Relaxed structures from a DFT study of interstitial O in GaAs (F-43m)

They can include metastable forms, forms that only their symmetry keeps from distorting, and reference structures, such as a clean host or a free molecule. Many lattices were held, and may come from another functional. Learned potentials proposed many of the starting structures, and made any amorphous part.

A supercell with the defect (108 As, 108 Ga and 1 O atoms), relaxed in r2SCAN:
217
Lattice="0 0 -17.0037 17.0042 0 0 0 -17.0043 0" pbc="T T T"
Ga 5.715 -16.981 -16.979
Ga 11.332 -17.002 -17.001
Ga 16.962 -16.965 -16.966
Ga 8.521 -14.156 -16.999
Ga 2.85 -14.141 -16.99
Ga 5.673 -11.323 -17.001
Ga 8.502 -2.833 -17
Ga 2.957 -2.8 -16.858
As 1.433 -15.577 -15.578
As 7.118 -15.567 -15.565
As 12.753 -15.587 -15.587
As 15.59 -12.757 -15.589
As 4.261 -12.736 -15.573
As 9.93 -12.744 -15.581
As 1.417 -9.917 -15.587
As 7.088 -9.912 -15.583
As 12.759 -9.917 -15.587
As 4.25 -7.081 -15.589
As 9.921 -7.085 -15.588
As 15.595 -7.076 -15.589
As 7.084 -4.253 -15.588
As 12.75 -4.252 -15.585
As 1.423 -4.238 -15.587
As 9.919 -1.417 -15.584
As 15.577 -1.426 -15.585
As 4.356 -1.381 -15.486
Ga 8.52 -17.001 -14.154
Ga 0.007 -14.167 -14.166
Ga 5.676 -14.162 -14.16
Ga 11.342 -14.167 -14.166
Ga 2.837 -11.326 -14.162
Ga 8.505 -11.331 -14.167
Ga 14.174 -11.338 -14.173
Ga 0.002 -8.5 -14.171
Ga 5.669 -8.496 -14.169
Ga 11.339 -8.503 -14.173
Ga 2.834 -5.665 -14.17
Ga 8.502 -5.669 -14.174
Ga 14.173 -5.667 -14.17
Ga 0.004 -2.832 -14.166
Ga 11.335 -2.835 -14.167
Ga 14.165 -0.002 -14.168
Ga 2.849 -16.993 -14.144
Ga 5.731 -2.839 -14.11
As 15.59 -15.59 -12.757
As 1.422 -12.755 -12.755
As 12.758 -12.752 -12.752
As 9.922 -9.917 -12.752
As 15.589 -9.921 -12.757
As 1.419 -7.084 -12.753
As 7.086 -7.083 -12.753
As 12.753 -7.086 -12.757
As 9.916 -4.252 -12.754
As 15.588 -4.249 -12.752
As 1.42 -1.415 -12.751
As 12.751 -1.417 -12.751
As 4.26 -15.576 -12.738
As 9.93 -15.582 -12.744
As 7.09 -12.747 -12.746
As 4.255 -9.913 -12.75
As 4.255 -4.25 -12.749
As 7.122 -1.407 -12.714
Ga 2.836 -14.165 -11.326
Ga 8.505 -14.168 -11.33
Ga 14.175 -14.173 -11.338
Ga 5.67 -11.332 -11.331
Ga 11.338 -11.337 -11.336
Ga 17.002 -11.349 -11.348
Ga 2.837 -8.5 -11.335
Ga 8.502 -8.501 -11.336
Ga 14.168 -8.507 -11.344
Ga 0 -5.67 -11.337
Ga 5.67 -5.67 -11.334
Ga 11.332 -5.672 -11.343
Ga 2.837 -2.834 -11.333
Ga 8.518 -2.839 -11.316
Ga 14.169 -2.834 -11.335
Ga 0.001 0 -11.334
Ga 5.672 0.002 -11.324
Ga 11.341 0 -11.328
As 1.417 -15.588 -9.917
As 7.087 -15.584 -9.913
As 12.76 -15.587 -9.917
As 4.254 -12.751 -9.914
As 9.922 -12.752 -9.917
As 15.589 -12.758 -9.92
As 1.422 -9.945 -9.944
As 7.086 -9.917 -9.917
As 12.753 -9.921 -9.921
As 4.254 -7.084 -9.919
As 9.917 -7.085 -9.92
As 15.583 -7.093 -9.929
As 1.417 -4.252 -9.92
As 7.084 -4.251 -9.916
As 12.744 -4.253 -9.929
As 4.251 -1.417 -9.915
As 9.92 -1.414 -9.913
As 15.587 -1.418 -9.919
Ga 0.001 -14.173 -8.498
Ga 5.668 -14.171 -8.495
Ga 11.339 -14.173 -8.503
Ga 2.836 -11.338 -8.499
Ga 8.502 -11.337 -8.501
Ga 14.168 -11.344 -8.505
Ga 5.669 -8.501 -8.5
Ga 11.332 -8.506 -8.505
Ga 16.996 -8.548 -8.547
Ga 2.837 -5.668 -8.504
Ga 8.498 -5.67 -8.501
Ga 14.154 -5.679 -8.521
Ga 5.665 -2.838 -8.496
Ga 11.325 -2.84 -8.511
Ga 16.998 -2.842 -8.503
Ga 2.833 -0.001 -8.497
Ga 8.499 -0.002 -8.495
Ga 14.176 0.001 -8.498
As 1.423 -7.156 -7.157
As 4.25 -15.59 -7.08
As 9.92 -15.587 -7.086
As 15.595 -15.591 -7.074
As 1.419 -12.754 -7.083
As 7.086 -12.753 -7.083
As 12.753 -12.757 -7.086
As 4.254 -9.919 -7.085
As 9.917 -9.92 -7.085
As 15.584 -9.929 -7.092
As 7.082 -7.083 -7.083
As 12.746 -7.09 -7.09
As 9.914 -4.252 -7.085
As 15.568 -4.271 -7.11
As 4.242 -4.243 -7.075
As 1.412 -1.423 -7.086
As 7.078 -1.416 -7.079
As 12.731 -1.417 -7.11
Ga 16.976 -5.785 -5.784
Ga 2.832 -14.174 -5.663
Ga 8.502 -14.175 -5.67
Ga 14.173 -14.172 -5.667
Ga 0 -11.338 -5.669
Ga 5.669 -11.335 -5.67
Ga 11.332 -11.344 -5.671
Ga 2.836 -8.505 -5.668
Ga 8.498 -8.502 -5.669
Ga 14.154 -8.522 -5.678
Ga 5.661 -5.666 -5.666
Ga 11.327 -5.675 -5.673
Ga 8.496 -2.835 -5.665
Ga 14.126 -2.847 -5.714
Ga 0.007 -0.019 -5.656
Ga 5.648 -0.016 -5.651
Ga 11.334 -0.003 -5.669
Ga 2.792 -2.848 -5.645
As 1.364 -4.402 -4.4
As 7.085 -15.588 -4.253
As 12.749 -15.586 -4.253
As 4.255 -12.75 -4.251
As 9.916 -12.754 -4.253
As 1.417 -9.92 -4.252
As 7.084 -9.916 -4.252
As 12.744 -9.928 -4.253
As 9.914 -7.086 -4.251
As 15.569 -7.11 -4.271
As 12.742 -4.259 -4.259
As 9.916 -1.417 -4.252
As 15.516 -1.421 -4.306
As 1.423 -15.592 -4.234
As 15.588 -12.753 -4.249
As 4.243 -7.077 -4.246
As 7.075 -4.246 -4.246
As 4.215 -1.413 -4.223
Ga 16.795 -3.09 -3.096
Ga 8.502 -17.001 -2.833
Ga 2.971 -16.847 -2.79
Ga 0.005 -14.168 -2.832
Ga 11.334 -14.168 -2.835
Ga 5.739 -14.104 -2.838
Ga 2.838 -11.334 -2.834
Ga 8.523 -11.312 -2.839
Ga 14.169 -11.336 -2.834
Ga 5.665 -8.497 -2.838
Ga 11.332 -8.505 -2.837
Ga 16.998 -8.504 -2.842
Ga 2.794 -5.651 -2.849
Ga 8.496 -5.666 -2.835
Ga 14.139 -5.703 -2.847
Ga 5.654 -2.825 -2.825
Ga 11.33 -2.84 -2.839
Ga 14.152 -0.008 -2.837
O 1.296 -2.296 -2.416
As 9.92 -15.584 -1.416
As 15.576 -15.586 -1.428
As 4.367 -15.475 -1.377
As 1.42 -12.751 -1.415
As 12.751 -12.751 -1.418
As 7.127 -12.709 -1.406
As 4.251 -9.915 -1.417
As 9.924 -9.908 -1.414
As 15.587 -9.919 -1.418
As 1.413 -7.088 -1.422
As 7.078 -7.079 -1.417
As 12.742 -7.099 -1.417
As 9.916 -4.251 -1.417
As 15.531 -4.295 -1.414
As 4.216 -4.225 -1.416
As 7.087 -1.414 -1.414
As 12.741 -1.418 -1.418
As 1.731 -1.151 -1.157
Ga 14.165 -14.169 -0.003
Ga 0.001 -11.335 0.001
Ga 11.341 -11.329 0
Ga 2.833 -8.499 0
Ga 8.499 -8.494 -0.001
Ga 14.177 -8.499 0.001
Ga 0.01 -5.662 -0.013
Ga 5.647 -5.653 -0.014
Ga 11.335 -5.668 -0.002
Ga 14.152 -2.834 -0.005
